Relaxed structures from a DFT study of an interstitial N2 molecule in amorphous In-Ga oxide (In:Ga = 1:2)

They can include metastable forms and reference structures, such as a clean host or a free molecule. Learned potentials proposed many of the starting structures, and made any amorphous part.

A periodic cell (Ga48In24N2O108), relaxed in r2SCAN:
182
Lattice="13.0232 0 0 0 13.0232 0 0 0 13.0232" pbc="T T T"
In 12.727 0.428 0.01
O 1.617 4.659 0.011
In 10.153 5.22 0.113
O 2.339 10.468 0.073
O 0.466 7.162 0.179
Ga 9.267 8.156 0.531
O 9.603 10.015 0.514
Ga 11.332 10.623 0.476
O 2.967 1.136 0.685
O 0.519 2.244 0.702
O 9.317 3.353 0.717
O 12.017 4.372 0.745
O 8.435 6.392 0.698
Ga 2.716 12.28 0.698
Ga 7.471 3.47 1.018
In 2.206 8.432 1.088
O 9.008 12.506 1.055
In 3.532 4.814 1.189
O 11.117 1.311 1.345
Ga 0.459 5.661 1.273
O 6.728 1.802 1.354
O 6.869 9.535 1.506
In 5.084 10.659 1.522
O 0.966 12.67 1.564
In 5.863 7.591 1.696
Ga 8.159 10.91 1.707
O 6.582 12.182 2
Ga 1.722 1.65 2.109
Ga 11.991 2.925 2.057
O 5.201 5.617 2.067
O 2.153 6.236 2.1
O 4.167 8.775 2.09
O 11.624 11.054 2.218
O 3.512 11.728 2.264
O 9.414 8.349 2.453
O 2.739 3.458 2.654
In 10.144 12.959 2.745
O 7.687 4.12 2.766
O 1.661 9.328 2.843
Ga 6.791 0.783 2.969
O 12.84 5.222 3.022
In 0.62 11.157 3.036
O 10.012 5.683 3.14
O 0.254 2.238 3.182
O 6.937 6.947 3.38
O 2.755 1.014 3.519
O 10.767 2.965 3.547
Ga 6.231 5.062 3.51
Ga 8.766 7.021 3.485
O 8.963 11.059 3.474
In 10.663 9.602 3.563
O 8.474 0.918 3.739
Ga 9.301 4.028 3.721
Ga 3.93 2.373 3.79
In 1.72 5.038 3.905
O 5.302 0.91 4.047
Ga 11.595 6.154 4.021
O 11.907 7.931 3.984
Ga 3.316 9.172 3.979
Ga 3.491 12.375 4.027
O 5.213 3.635 4.111
O 4.439 10.67 4.37
O 11.337 0.035 4.462
O 12.428 10.338 4.627
O 1.792 11.795 4.559
O 4.423 7.892 4.923
In 12.266 1.993 4.963
Ga 0.238 8.6 5.181
O 3.122 5.282 5.342
O 8.686 7.263 5.318
O 8.809 4.383 5.443
O 0.85 6.646 5.369
O 2.045 8.966 5.391
O 6.288 5.406 5.466
In 6.433 7.559 5.504
O 0.578 3.87 5.574
In 8.209 11.039 5.61
In 9.061 1.258 5.729
O 3.55 2.553 5.708
O 10.11 9.969 5.661
Ga 11.382 11.615 5.694
Ga 4.631 4.413 5.795
O 11.223 5.705 5.851
O 6.696 9.637 5.924
Ga 5.072 11.011 6.065
O 3.805 12.575 6.1
O 0.784 1.316 6.217
In 5.356 1.28 6.24
O 7.331 2.168 6.246
O 6.474 12.306 6.242
In 2.932 7.199 6.275
Ga 1.858 2.762 6.442
Ga 12.977 5.412 6.423
O 10.779 2.145 6.476
Ga 9.381 5.989 6.506
O 9.648 12.399 6.51
In 1.692 12.513 6.472
Ga 7.292 3.999 6.611
O 12.781 11.68 6.878
O 12.4 8.442 6.956
Ga 10.618 8.95 7.129
O 5.461 3.625 7.258
O 4.147 6.022 7.619
O 6.548 7.587 7.68
O 8.396 4.966 7.849
O 9.592 7.59 7.805
O 4.887 10.128 7.764
O 7.858 10.947 7.941
O 2.341 8.383 8.04
Ga 6.696 9.432 7.98
O 0.567 5.654 8.109
O 5.486 0.812 8.237
O 2.178 3.212 8.166
Ga 11.061 1.849 8.25
O 10.584 10.368 8.322
Ga 6.657 12.381 8.338
In 0.475 7.756 8.585
Ga 9.482 11.953 8.573
Ga 12.659 12.084 8.639
O 1.298 12.909 8.676
O 11.132 0.079 8.817
In 3.942 4.213 8.817
Ga 5.413 6.681 8.803
O 8.203 0.305 8.933
O 12.365 2.981 8.94
N 10.88 5.38 8.907
Ga 3.604 9.359 8.89
N 11.411 6.333 8.995
Ga 0.919 4.092 9.306
O 9.785 2.6 9.419
Ga 8.592 4.534 9.704
In 8.91 7.914 9.84
O 4.564 8.025 9.794
O 7.266 9.186 9.757
O 12.811 10.64 9.801
Ga 5.115 0.914 10.006
O 7.322 3.277 10.047
O 5.377 5.319 10.039
O 5.706 11.952 9.965
O 2.383 5.004 10.074
Ga 11.051 10.192 10.141
Ga 8.173 1.632 10.24
O 4.527 2.737 10.25
O 3.013 10.463 10.245
Ga 1.73 0.606 10.278
Ga 11.271 3.438 10.443
O 7.973 6.173 10.413
O 9.63 11.298 10.475
O 0.513 7.793 10.636
O 10.828 8.442 10.558
O 3.507 0.331 10.78
O 12.837 4.575 10.915
O 1.455 2.34 10.975
O 9.949 4.556 11.119
Ga 4.426 11.338 11.143
Ga 5.821 3.849 11.178
O 6.444 1.256 11.292
In 1.172 10.497 11.388
In 1.688 6.227 11.517
Ga 7.14 9.833 11.497
Ga 4.628 8.043 11.627
O 0.997 12.603 11.629
O 9.041 0.975 11.8
O 11.655 2.246 11.854
O 5.303 9.744 11.901
In 3.299 2.262 12.014
Ga 12.147 7.926 11.966
O 8.164 8.342 12
Ga 9.337 12.136 12.144
Ga 7.373 6.316 12.181
Ga 0.332 3.396 12.29
O 7.564 11.438 12.273
O 3.055 7.556 12.39
O 7.019 4.43 12.528
O 12.52 9.67 12.502
O 11.228 12.134 12.461
O 4.456 3.803 12.658
O 5.767 7.057 12.662
Ga 10.121 1.943 12.905
O 4.625 12.069 12.869
In 6.521 0.137 13.019
O 10.813 7.205 13.005

A periodic cell (Ga48In24N2O108), relaxed in HSE06:
182
Lattice="13.0232 0 0 0 13.0232 0 0 0 13.0232" pbc="T T T"
In 12.734 0.428 0.03
O 1.607 4.671 0.009
In 10.179 5.211 0.067
O 2.328 10.49 0.062
O 0.488 7.184 0.19
Ga 9.297 8.138 0.526
O 9.616 9.997 0.517
Ga 11.339 10.611 0.476
O 2.946 1.127 0.677
O 0.513 2.243 0.706
O 9.321 3.361 0.68
O 8.481 6.372 0.673
Ga 2.718 12.277 0.722
O 12.018 4.378 0.76
Ga 7.487 3.471 1.012
In 2.215 8.454 1.072
O 9.027 12.476 1.07
In 3.53 4.798 1.207
O 6.756 1.793 1.339
Ga 0.466 5.675 1.274
O 11.107 1.312 1.356
O 6.863 9.545 1.52
In 5.102 10.675 1.54
O 0.964 12.654 1.572
In 5.846 7.6 1.702
Ga 8.175 10.892 1.719
O 6.596 12.191 1.993
Ga 1.722 1.658 2.116
Ga 11.982 2.925 2.057
O 5.191 5.63 2.063
O 2.163 6.216 2.102
O 4.172 8.792 2.079
O 11.64 11.003 2.22
O 3.535 11.734 2.272
O 9.426 8.343 2.454
O 2.734 3.45 2.66
O 7.689 4.12 2.763
O 1.685 9.347 2.82
In 10.135 12.957 2.754
Ga 6.801 0.789 2.96
O 12.849 5.256 3.026
In 0.61 11.142 3.045
O 0.243 2.236 3.18
O 10.001 5.696 3.173
O 6.934 6.954 3.367
O 2.773 1.009 3.505
O 10.765 2.981 3.547
Ga 6.23 5.069 3.496
Ga 8.758 7.033 3.493
O 8.966 11.045 3.486
In 10.666 9.595 3.572
O 8.477 0.912 3.747
Ga 9.299 4.041 3.731
Ga 3.936 2.369 3.797
In 1.718 5.047 3.905
Ga 11.591 6.158 4.027
O 11.898 7.933 4.013
Ga 3.31 9.17 3.976
Ga 3.467 12.364 4.037
O 5.327 0.94 4.051
O 5.194 3.656 4.094
O 11.343 0.021 4.446
O 4.418 10.668 4.387
O 12.423 10.331 4.639
O 1.768 11.806 4.559
O 4.42 7.898 4.925
In 12.26 1.979 4.955
Ga 0.224 8.594 5.208
O 3.117 5.286 5.336
O 8.66 7.257 5.325
O 0.847 6.644 5.388
O 2.034 8.945 5.372
O 8.797 4.385 5.451
O 6.28 5.415 5.45
In 6.423 7.561 5.506
O 0.582 3.872 5.567
In 8.21 11.022 5.623
In 9.039 1.251 5.737
O 3.555 2.551 5.709
O 10.112 9.963 5.67
Ga 11.376 11.613 5.691
Ga 4.629 4.417 5.779
O 11.218 5.704 5.853
O 6.697 9.636 5.928
Ga 5.067 11.01 6.072
O 3.79 12.575 6.091
O 0.791 1.33 6.198
In 5.357 1.268 6.234
O 7.322 2.171 6.249
In 2.931 7.2 6.265
O 6.466 12.297 6.25
Ga 1.861 2.775 6.438
Ga 12.97 5.403 6.418
O 10.771 2.115 6.462
Ga 9.37 5.988 6.509
O 9.63 12.394 6.489
In 1.68 12.531 6.465
Ga 7.28 4.004 6.612
O 12.778 11.7 6.871
O 12.403 8.44 6.984
Ga 10.62 8.947 7.14
O 5.454 3.655 7.252
O 4.115 6.029 7.628
O 6.519 7.595 7.678
O 9.591 7.587 7.808
O 4.884 10.126 7.766
O 8.387 4.959 7.853
O 7.851 10.95 7.944
O 2.342 8.391 8.032
Ga 6.691 9.433 7.989
O 0.549 5.642 8.104
O 5.488 0.821 8.229
Ga 11.052 1.846 8.241
O 2.175 3.227 8.162
O 10.581 10.371 8.322
Ga 6.656 12.387 8.337
In 0.499 7.726 8.581
Ga 9.48 11.951 8.583
Ga 12.659 12.089 8.632
O 1.291 12.923 8.671
O 11.127 0.075 8.791
In 3.933 4.216 8.821
Ga 5.385 6.686 8.795
O 8.201 0.299 8.94
O 12.36 2.966 8.935
N 10.884 5.372 8.861
Ga 3.598 9.364 8.895
N 11.409 6.31 9.024
Ga 0.91 4.098 9.305
O 9.786 2.579 9.422
Ga 8.582 4.534 9.708
In 8.918 7.902 9.844
O 4.559 8.031 9.799
O 7.296 9.186 9.756
O 12.814 10.654 9.799
O 5.681 11.96 9.945
Ga 5.111 0.915 9.999
O 5.375 5.319 10.024
O 7.333 3.273 10.086
O 2.372 5.018 10.068
Ga 11.061 10.19 10.134
Ga 1.726 0.623 10.272
Ga 8.172 1.621 10.252
O 4.534 2.744 10.254
O 3.014 10.465 10.255
Ga 11.274 3.412 10.44
O 7.983 6.173 10.427
O 9.662 11.313 10.481
O 0.504 7.738 10.623
O 10.823 8.449 10.553
O 3.5 0.348 10.778
O 12.833 4.548 10.909
O 1.471 2.347 10.987
O 9.964 4.559 11.086
Ga 4.437 11.331 11.147
Ga 5.811 3.863 11.18
O 6.445 1.227 11.284
In 1.168 10.548 11.385
In 1.708 6.227 11.528
Ga 7.161 9.823 11.503
Ga 4.638 8.049 11.629
O 0.964 12.631 11.608
O 9.04 0.967 11.815
O 11.653 2.244 11.865
O 5.322 9.746 11.879
In 3.307 2.247 12.015
Ga 12.165 7.93 11.952
O 8.176 8.337 12.009
Ga 7.381 6.318 12.191
Ga 9.351 12.133 12.152
Ga 0.341 3.393 12.291
O 7.58 11.437 12.262
O 3.063 7.569 12.387
O 6.989 4.441 12.544
O 12.52 9.681 12.468
O 11.234 12.141 12.498
O 4.427 3.801 12.659
O 5.786 7.082 12.67
Ga 10.126 1.934 12.91
O 4.638 12.061 12.871
In 6.531 0.124 13.011
O 10.84 7.195 12.986
